Relaxed surfaces of Sr2WO5 (Pnma)

Miller indices refer to the conventional cell with roughly a = 7.2 Å, b = 5.6 Å, c = 11.0 Å. A slab's termination, or an adsorbate's site, needn't be the most stable one. Unless it was free, the lattice is the bulk crystal's, which may come from another functional.

A (001) slab (20 O, 8 Sr and 4 W atoms), relaxed in r2SCAN with the first 14 atoms held:
32
Lattice="5.5482 0 0 0 7.2092 0 0 0 25.615" pbc="T T F"
W 4.161 1.353 10.776
Sr 4.161 4.923 11.003
O 1.387 5.241 11.215
O 2.785 2.448 11.275
O 5.537 2.448 11.275
O 4.161 0.292 12.307
Sr 1.387 0.152 12.442
Sr 1.387 3.756 13.173
O 4.161 3.897 13.308
O 2.785 6.052 14.34
O 5.537 6.052 14.34
O 1.387 1.637 14.4
Sr 4.161 1.318 14.612
W 4.161 4.957 14.839
O 1.387 7.076 7.898
Sr 4.161 6.801 7.983
O 0.038 4.784 8.836
O 2.736 4.784 8.836
O 4.161 1.82 8.934
Sr 1.387 2.397 9.15
W 1.387 5.898 9.367
O 2.794 7.152 10.122
O 5.528 7.152 10.122
O 2.794 3.547 15.493
O 5.528 3.547 15.493
W 1.387 2.293 16.248
Sr 1.387 6.001 16.465
O 4.161 5.425 16.681
O 0.038 1.179 16.779
O 2.736 1.179 16.779
Sr 4.161 3.196 17.632
O 1.387 3.471 17.717

A (101) slab (40 O, 16 Sr and 8 W atoms), relaxed in r2SCAN with the first 28 atoms held:
64
Lattice="5.5482 0 0 0 13.1062 0 0 0 26.8337" pbc="T T F"
W 4.161 7.886 11.148
O 4.161 2.038 11.421
O 1.387 4.525 11.392
Sr 4.161 4.489 11.584
Sr 1.387 2.036 11.803
O 2.785 8.905 11.788
O 5.537 8.905 11.788
Sr 1.387 11.21 11.838
W 4.161 0.155 11.924
O 4.161 11.4 11.88
O 4.161 6.68 12.679
Sr 1.387 7.033 12.828
O 2.785 0.341 13.113
O 5.537 0.341 13.113
O 0.011 3.625 13.721
O 2.763 3.625 13.721
Sr 4.161 10.039 14.005
O 1.387 10.392 14.154
W 1.387 3.81 14.91
Sr 4.161 1.93 15.03
O 1.387 5.672 14.953
Sr 4.161 5.862 14.996
O 0.011 8.167 15.045
O 2.763 8.167 15.045
Sr 1.387 12.582 15.25
O 1.387 1.928 15.413
O 4.161 12.546 15.442
W 1.387 9.186 15.685
O 2.804 12.882 7.787
O 5.518 12.882 7.787
O 1.387 6.434 8.204
Sr 4.161 6.217 8.285
Sr 4.161 1.805 8.896
W 1.387 13.007 8.866
O 2.823 4.22 9.036
O 5.499 4.22 9.036
O 1.387 1.709 9.158
Sr 4.161 11.27 9.205
O 1.387 11.011 9.343
O 4.161 8.625 9.356
Sr 1.387 8.571 9.454
W 1.387 5.133 9.616
O 2.796 6.583 10.408
O 5.526 6.583 10.408
O 2.785 13.039 10.458
O 5.537 13.039 10.458
O 0.011 4.033 16.376
O 2.763 4.033 16.376
O 0.022 10.489 16.426
O 2.752 10.489 16.426
W 4.161 11.938 17.218
Sr 4.161 8.5 17.38
O 4.161 6.06 17.49
O 1.387 8.447 17.478
Sr 1.387 5.802 17.629
O 4.161 2.257 17.676
O 0.049 12.852 17.797
O 2.725 12.852 17.797
Sr 1.387 2.161 17.938
W 4.161 4.065 17.967
Sr 1.387 10.854 18.549
O 4.161 10.638 18.63
O 0.03 4.189 19.046
O 2.744 4.189 19.046

A (100) slab (40 O, 16 Sr and 8 W atoms), relaxed in r2SCAN with the first 32 atoms held:
64
Lattice="5.5482 0 0 0 10.9453 0 0 0 31.1093" pbc="T T F"
O 4.161 1.144 12.116
Sr 1.387 0.932 12.434
W 1.387 4.768 12.4
O 2.785 9.741 12.595
O 5.537 9.741 12.595
O 1.387 3.237 13.46
Sr 4.161 3.102 13.601
O 0 5.473 13.752
O 2.774 5.473 13.752
Sr 1.387 7.844 13.904
O 4.161 7.708 14.045
O 0.011 1.204 14.909
O 2.763 1.204 14.909
W 4.161 6.178 15.105
Sr 4.161 10.014 15.071
O 1.387 9.801 15.389
O 4.161 4.329 15.72
W 1.387 0.705 16.004
Sr 1.387 4.541 16.039
O 2.785 6.677 16.2
O 5.537 6.677 16.2
O 1.387 2.235 17.065
Sr 4.161 2.371 17.205
O 0 0 17.357
O 2.774 0 17.357
Sr 1.387 8.574 17.509
O 4.161 8.71 17.649
O 0.011 4.269 18.514
O 2.763 4.269 18.514
Sr 4.161 6.404 18.675
W 4.161 10.24 18.71
O 1.387 6.617 18.994
O 2.819 1.428 7.912
O 5.503 1.428 7.912
Sr 4.161 10.267 8.12
O 1.387 9.976 8.188
W 1.387 0.855 8.812
Sr 4.161 2.507 9.964
O 1.387 2.079 10.183
O 2.818 10.862 10.167
O 5.504 10.862 10.167
O 4.161 8.592 10.437
Sr 1.387 8.789 10.392
O 2.801 4.309 11.358
O 5.521 4.309 11.358
W 4.161 10.263 11.487
Sr 4.161 6.458 11.743
O 1.387 6.658 11.754
Sr 1.387 0.986 19.367
O 4.161 1.185 19.355
W 1.387 4.791 19.622
O 0.027 9.782 19.751
O 2.747 9.782 19.751
O 1.387 3.119 20.672
Sr 4.161 3.316 20.717
O 0.044 5.389 20.942
O 2.73 5.389 20.942
O 4.161 7.552 20.926
Sr 1.387 7.98 21.145
W 4.161 6.327 22.297
O 4.161 4.503 22.921
Sr 1.387 4.794 22.989
O 0.045 6.901 23.197
O 2.729 6.901 23.197

A (102) slab (60 O, 24 Sr and 12 W atoms), relaxed in r2SCAN with the first 57 atoms held:
96
Lattice="5.5482 0 0 0 18.1023 0 0 0 30.8609" pbc="T T F"
O 0.011 4.521 12.059
O 2.763 4.521 12.059
W 1.387 10.419 12.062
Sr 1.387 16.79 12.12
O 4.161 16.984 12.096
O 0 11.922 12.319
O 2.774 11.922 12.319
O 1.387 6.861 12.541
Sr 4.161 7.055 12.518
O 2.785 1.222 12.578
O 5.537 1.222 12.578
W 4.161 13.426 12.575
O 2.785 14.6 12.839
O 5.537 14.6 12.839
W 1.387 5.091 13.119
Sr 4.161 3.358 13.858
O 1.387 10.338 13.922
Sr 4.161 10.368 14.115
O 1.387 3.483 14.219
O 4.161 12.798 14.42
Sr 1.387 13.18 14.443
O 0 5.742 14.498
O 2.774 5.742 14.498
Sr 4.161 16.407 14.553
O 1.387 16.789 14.577
O 4.161 8.001 14.777
Sr 1.387 1.117 14.881
O 4.161 1.147 15.074
Sr 1.387 8.126 15.138
W 4.161 6.393 15.877
O 0.011 14.987 16.157
O 2.763 14.987 16.157
O 0.011 10.263 16.418
O 2.763 10.263 16.418
W 1.387 16.161 16.421
Sr 1.387 4.429 16.479
O 4.161 4.623 16.455
O 0 17.664 16.678
O 2.774 17.664 16.678
W 4.161 1.066 16.934
O 2.785 6.964 16.937
O 5.537 6.964 16.937
O 1.387 12.603 16.9
Sr 4.161 12.797 16.877
O 2.785 2.24 17.198
O 5.537 2.24 17.198
W 1.387 10.833 17.478
Sr 4.161 9.1 18.217
O 1.387 16.08 18.281
Sr 4.161 16.11 18.474
O 1.387 9.225 18.578
O 4.161 0.438 18.779
Sr 1.387 0.82 18.802
Sr 4.161 4.047 18.912
O 1.387 4.429 18.936
O 0 11.484 18.857
O 2.774 11.484 18.857
O 2.799 16.984 7.759
O 5.523 16.984 7.759
Sr 4.161 0.968 8.201
O 1.387 1.205 8.342
W 1.387 17.481 8.746
Sr 4.161 15.928 9.673
O 1.387 15.736 9.822
O 1.387 11.115 10.249
O 0.002 18.006 10.196
O 2.772 18.006 10.196
O 4.161 2.133 10.326
Sr 4.161 10.856 10.419
Sr 1.387 13.501 10.725
O 4.161 13.494 10.652
Sr 1.387 2.513 10.874
W 4.161 0.683 11.515
O 2.813 9.32 11.816
O 5.509 9.32 11.816
Sr 1.387 6.879 19.222
O 4.161 13.799 19.189
Sr 1.387 13.576 19.404
O 4.161 6.939 19.509
W 4.161 12.065 20.332
O 0.028 2.608 20.517
O 2.746 2.608 20.517
O 4.161 10.276 20.693
W 1.387 3.79 20.757
Sr 1.387 10.242 20.93
O 2.778 5.281 21.008
O 5.544 5.281 21.008
O 0.031 12.576 21.291
O 2.743 12.576 21.291
W 4.161 6.893 21.37
O 0.048 7.947 21.649
O 2.727 7.947 21.649
Sr 4.161 3.669 22.417
O 1.387 3.777 22.666
Sr 1.387 6.257 22.942
O 4.161 6.042 23.097
